Relaxed surfaces of Na3PS4 (P-421c)

Miller indices refer to the conventional cell with roughly a = 6.9 Å, c = 7.1 Å. A slab's termination, or an adsorbate's site, needn't be the most stable one. Unless it was free, the lattice is the bulk crystal's, which may come from another functional.

A (101) slab (18 Na, 6 P and 24 S atoms), relaxed in r2SCAN:
48
Lattice="6.9254 0 0 0 9.9272 0 0 0 29.7055" pbc="T T F"
Na 0.005 9.767 7.935
Na 6.874 5.288 8.004
S 0.793 2.526 8.055
S 5.073 7.548 8.172
Na 3.388 2.202 9.293
S 2.317 5.956 9.422
S 2.426 9.275 9.473
P 3.57 7.566 9.598
P 6.878 2.521 9.936
S 5.6 4.115 10.064
S 5.797 0.797 10.218
Na 0.111 7.765 10.415
S 1.41 2.635 11.387
S 4.455 7.496 11.472
Na 3.373 4.757 11.815
Na 3.464 0.273 12.121
Na 6.839 4.873 12.588
Na 0.026 0.575 12.845
S 1.004 7.623 13.085
S 4.801 2.63 13.29
Na 3.484 7.304 14.279
S 2.344 4.449 14.647
S 2.179 1.106 14.758
P 3.448 2.722 14.828
P 6.911 7.602 14.878
S 5.641 9.218 14.947
S 5.807 5.875 15.058
Na 0.021 3.02 15.426
S 1.338 7.694 16.415
S 4.467 2.701 16.62
Na 3.489 9.748 16.861
Na 3.376 5.45 17.118
Na 0.001 0.124 17.584
Na 6.835 5.567 17.891
S 0.992 2.828 18.233
S 4.873 7.688 18.319
Na 3.574 2.559 19.29
S 2.335 9.527 19.487
S 2.138 6.209 19.641
P 3.415 7.803 19.77
P 0.107 2.758 20.107
S 5.889 1.049 20.232
S 5.78 4.368 20.284
Na 6.851 8.122 20.413
S 1.611 2.776 21.533
Na 3.411 5.036 21.702
S 4.255 7.798 21.651
Na 3.468 0.557 21.771

A (101) slab (18 Na, 6 P and 24 S atoms), relaxed in r2SCAN with the first 20 atoms held:
48
Lattice="6.9254 0 0 0 9.9272 0 0 0 29.2876" pbc="T T F"
S 4.509 2.597 11.66
Na 3.463 9.762 11.954
Na 0 0.264 12.372
Na 3.463 5.228 12.372
Na 0 5.657 12.79
S 1.046 2.896 13.084
S 4.788 7.664 13.284
Na 3.463 2.383 14.435
S 2.417 9.542 14.722
S 2.137 6.205 14.783
P 0 2.812 14.853
S 5.6 4.383 14.923
P 3.463 7.776 14.853
S 5.88 1.046 14.983
Na 0 8.205 15.271
S 1.326 2.924 16.421
S 4.509 7.692 16.622
Na 3.463 4.931 16.916
Na 3.463 0.397 17.334
Na 0 5.36 17.334
Na 0.682 5.088 7.7
Na 3.668 0.039 7.84
Na 0.129 0.639 7.998
S 1.213 7.836 7.973
S 4.91 2.569 8.258
S 2.182 1.18 9.749
S 2.499 4.462 9.718
Na 3.531 7.076 9.685
P 0.108 7.641 9.741
P 3.575 2.717 9.847
S 6.018 5.863 9.757
S 5.609 9.144 9.786
Na 0.065 3.159 10.512
S 1.332 7.781 11.357
Na 6.853 0.906 17.939
S 1.003 8.116 18.001
S 4.769 2.868 18.179
S 2.285 4.725 19.46
S 2.063 1.451 19.641
P 3.391 3.02 19.732
Na 3.299 7.331 19.651
S 5.835 6.161 19.771
P 6.829 7.944 19.77
S 5.388 9.418 19.805
Na 6.839 3.532 20.452
S 1.155 8.087 21.352
S 4.311 2.964 21.528
Na 3.391 0.266 21.672

A (100) slab (12 Na, 4 P and 16 S atoms), relaxed in r2SCAN:
32
Lattice="6.9254 0 0 0 7.1125 0 0 0 27.8596" pbc="T T F"
S 2.544 1.39 7.448
S 4.784 5.976 7.638
Na 0.047 0.624 8.524
P 3.507 0.092 8.672
Na 3.493 3.622 8.946
Na 6.905 4.412 8.9
S 2.115 6.029 9.696
S 4.603 1.159 10.075
S 1.048 2.496 10.813
S 5.501 4.728 11.196
Na 6.866 0.044 11.966
P 6.901 3.585 12.194
Na 3.413 6.542 12.185
Na 3.441 2.974 12.299
S 1.254 4.798 13.238
S 5.907 2.344 13.495
S 2.445 1.212 14.365
S 4.716 5.871 14.621
Na 6.904 0.582 15.56
Na 6.876 4.127 15.674
P 3.438 7.083 15.665
Na 3.404 3.512 15.894
S 2.039 5.941 16.663
S 4.51 1.061 17.047
S 1.14 2.397 17.784
S 5.578 4.64 18.164
Na 0.03 7.047 18.913
Na 3.443 6.256 18.96
P 0.045 3.464 19.188
Na 3.51 2.932 19.336
S 1.322 4.692 20.222
S 6.007 2.166 20.412

A (001) slab (12 Na, 4 P and 16 S atoms), relaxed in r2SCAN:
32
Lattice="6.9254 0 0 0 6.9254 0 0 0 27.8371" pbc="T T F"
S 5.592 1.072 7.337
S 1.333 5.854 7.337
Na 0 3.463 7.984
P 0 0 8.453
Na 3.463 3.463 8.848
Na 3.463 0 8.981
S 1.077 1.326 9.655
S 5.848 5.599 9.655
S 4.511 2.13 11.013
S 2.414 4.796 11.013
Na 0 3.463 11.539
Na 0 0 12.071
P 3.463 3.463 12.189
Na 3.463 0 12.719
S 2.137 2.41 13.347
S 4.789 4.515 13.347
S 5.599 1.052 14.49
S 1.326 5.873 14.49
Na 0 3.463 15.118
P 0 0 15.648
Na 3.463 3.463 15.766
Na 3.463 0 16.298
S 1.049 1.333 16.824
S 5.877 5.592 16.824
S 4.54 2.137 18.182
S 2.386 4.789 18.182
Na 0 3.463 18.856
Na 0 0 18.989
P 3.463 3.463 19.384
Na 3.463 0 19.853
S 2.129 2.391 20.5
S 4.796 4.534 20.5
